Relaxed surfaces of ZnTiNb2O8 (C2/c)

Miller indices refer to the conventional cell with roughly a = 9.3 Å, b = 11.3 Å, c = 5.0 Å, beta = 91.0°. A slab's termination, or an adsorbate's site, needn't be the most stable one. Unless it was free, the lattice is the bulk crystal's, which may come from another functional.

A (010) slab with CO added as an adsorbate (CNb8O33Ti4Zn4), relaxed in r2SCAN with the first 30 atoms held:
50
Lattice="4.9821 0 0 0.0135 9.3414 0 0 0 24.9471" pbc="T T F"
O 2.805 1.199 6.19
O 4.828 3.558 6.19
O 2.658 5.784 6.19
O 4.681 8.142 6.19
Zn 1.246 0 6.703
Ti 1.252 4.671 6.776
Nb 3.771 2.297 7.241
Nb 3.716 7.045 7.241
O 2.174 3.469 7.74
O 0.33 5.873 7.74
O 0.347 1.33 7.802
O 2.158 8.012 7.802
O 2.849 1.34 8.958
O 4.637 8.001 8.958
O 4.625 3.454 9.053
O 2.862 5.887 9.053
Nb 1.269 2.265 9.47
Nb 1.236 7.077 9.47
Zn 3.737 0 10.209
Ti 3.743 4.671 10.167
O 2.156 3.586 10.509
O 0.349 5.755 10.509
O 0.463 1.085 10.635
O 2.042 8.256 10.635
O 4.526 3.585 11.812
O 2.961 5.756 11.812
O 2.833 1.085 11.938
O 4.654 8.257 11.938
Zn 1.252 4.671 12.238
Ti 1.246 0 12.28
Nb 3.739 2.394 12.973
Nb 3.744 6.946 12.983
O 0.382 1.224 13.388
O 2.121 8.123 13.389
O 2.156 3.323 13.489
O 0.345 6.012 13.487
O 4.651 3.337 14.644
O 2.821 5.99 14.625
O 2.851 1.185 14.73
O 4.639 8.142 14.766
Nb 1.237 2.385 15.189
Nb 1.245 6.941 15.2
Zn 3.731 4.672 15.729
Ti 3.71 0.012 15.761
O 0.256 1.11 16.236
O 2.304 8.165 16.245
O 2.211 3.459 16.275
O 0.299 5.836 16.27
C 3.004 0.876 17.891
O 2.68 1.208 18.913

A (010) slab with CO added as an adsorbate (CNb8O33Ti4Zn4), relaxed in r2SCAN with the first 30 atoms held:
50
Lattice="4.9821 0 0 0.0135 9.3414 0 0 0 24.9471" pbc="T T F"
O 2.805 1.199 6.19
O 4.828 3.558 6.19
O 2.658 5.784 6.19
O 4.681 8.142 6.19
Zn 1.246 0 6.703
Ti 1.252 4.671 6.776
Nb 3.771 2.297 7.241
Nb 3.716 7.045 7.241
O 2.174 3.469 7.74
O 0.33 5.873 7.74
O 0.347 1.33 7.802
O 2.158 8.012 7.802
O 2.849 1.34 8.958
O 4.637 8.001 8.958
O 4.625 3.454 9.053
O 2.862 5.887 9.053
Nb 1.269 2.265 9.47
Nb 1.236 7.077 9.47
Zn 3.737 0 10.209
Ti 3.743 4.671 10.167
O 2.156 3.586 10.509
O 0.349 5.755 10.509
O 0.463 1.085 10.635
O 2.042 8.256 10.635
O 4.526 3.585 11.812
O 2.961 5.756 11.812
O 2.833 1.085 11.938
O 4.654 8.257 11.938
Zn 1.252 4.671 12.238
Ti 1.246 0 12.28
Nb 3.692 2.423 12.976
Nb 3.796 6.919 12.983
O 0.332 1.212 13.385
O 2.177 8.132 13.389
O 2.104 3.334 13.484
O 0.401 6.012 13.495
O 4.588 3.35 14.648
O 2.785 1.224 14.695
O 2.901 5.993 14.686
O 4.705 8.143 14.684
Nb 1.166 2.359 15.184
Nb 1.341 7.001 15.198
Ti 3.74 0.007 15.618
Zn 3.739 4.649 15.836
O 0.117 1.115 16.27
O 2.034 3.463 16.283
O 0.415 5.965 16.305
O 2.383 8.265 16.266
C 4.288 4.149 17.886
O 4.639 3.971 18.936

A (010) slab with CO added as an adsorbate (CNb8O33Ti4Zn4), relaxed in HSE06+D4 with the first 30 atoms held:
50
Lattice="4.9821 0 0 0.0135 9.3414 0 0 0 24.9471" pbc="T T F"
O 2.805 1.199 6.19
O 4.828 3.558 6.19
O 2.658 5.784 6.19
O 4.681 8.142 6.19
Zn 1.246 0 6.703
Ti 1.252 4.671 6.776
Nb 3.771 2.297 7.241
Nb 3.716 7.045 7.241
O 2.174 3.469 7.74
O 0.33 5.873 7.74
O 0.347 1.33 7.802
O 2.158 8.012 7.802
O 2.849 1.34 8.958
O 4.637 8.001 8.958
O 4.625 3.454 9.053
O 2.862 5.887 9.053
Nb 1.269 2.265 9.47
Nb 1.236 7.077 9.47
Zn 3.737 0 10.209
Ti 3.743 4.671 10.167
O 2.156 3.586 10.509
O 0.349 5.755 10.509
O 0.463 1.085 10.635
O 2.042 8.256 10.635
O 4.526 3.585 11.812
O 2.961 5.756 11.812
O 2.833 1.085 11.938
O 4.654 8.257 11.938
Zn 1.252 4.671 12.238
Ti 1.246 0 12.28
Nb 3.736 2.391 12.949
Nb 3.746 6.95 12.958
O 0.378 1.223 13.357
O 2.125 8.126 13.358
O 2.164 3.306 13.466
O 0.336 6.03 13.465
O 4.654 3.323 14.603
O 2.816 6.005 14.586
O 2.849 1.183 14.693
O 4.641 8.145 14.724
Nb 1.233 2.372 15.143
Nb 1.249 6.955 15.153
Ti 3.712 0.01 15.699
Zn 3.731 4.671 15.662
O 0.245 1.104 16.173
O 2.188 3.438 16.221
O 0.319 5.861 16.216
O 2.311 8.178 16.18
C 3.035 0.866 17.86
O 2.727 1.207 18.878

A (010) slab with CO added as an adsorbate (CNb8O33Ti4Zn4), relaxed in HSE06+D4 with the first 30 atoms held:
50
Lattice="4.9821 0 0 0.0135 9.3414 0 0 0 24.9471" pbc="T T F"
O 2.805 1.199 6.19
O 4.828 3.558 6.19
O 2.658 5.784 6.19
O 4.681 8.142 6.19
Zn 1.246 0 6.703
Ti 1.252 4.671 6.776
Nb 3.771 2.297 7.241
Nb 3.716 7.045 7.241
O 2.174 3.469 7.74
O 0.33 5.873 7.74
O 0.347 1.33 7.802
O 2.158 8.012 7.802
O 2.849 1.34 8.958
O 4.637 8.001 8.958
O 4.625 3.454 9.053
O 2.862 5.887 9.053
Nb 1.269 2.265 9.47
Nb 1.236 7.077 9.47
Zn 3.737 0 10.209
Ti 3.743 4.671 10.167
O 2.156 3.586 10.509
O 0.349 5.755 10.509
O 0.463 1.085 10.635
O 2.042 8.256 10.635
O 4.526 3.585 11.812
O 2.961 5.756 11.812
O 2.833 1.085 11.938
O 4.654 8.257 11.938
Zn 1.252 4.671 12.238
Ti 1.246 0 12.28
Nb 3.691 2.418 12.952
Nb 3.797 6.923 12.958
O 0.332 1.21 13.354
O 2.177 8.134 13.357
O 2.116 3.319 13.464
O 0.389 6.028 13.473
O 4.596 3.33 14.607
O 2.893 6.014 14.64
O 4.704 8.145 14.648
O 2.785 1.22 14.657
Nb 1.167 2.344 15.138
Nb 1.339 7.017 15.152
Ti 3.74 0.007 15.566
Zn 3.733 4.652 15.749
O 0.113 1.104 16.207
O 2.021 3.436 16.232
O 2.39 8.275 16.205
O 0.439 5.981 16.252
C 4.26 4.161 17.85
O 4.579 3.97 18.903
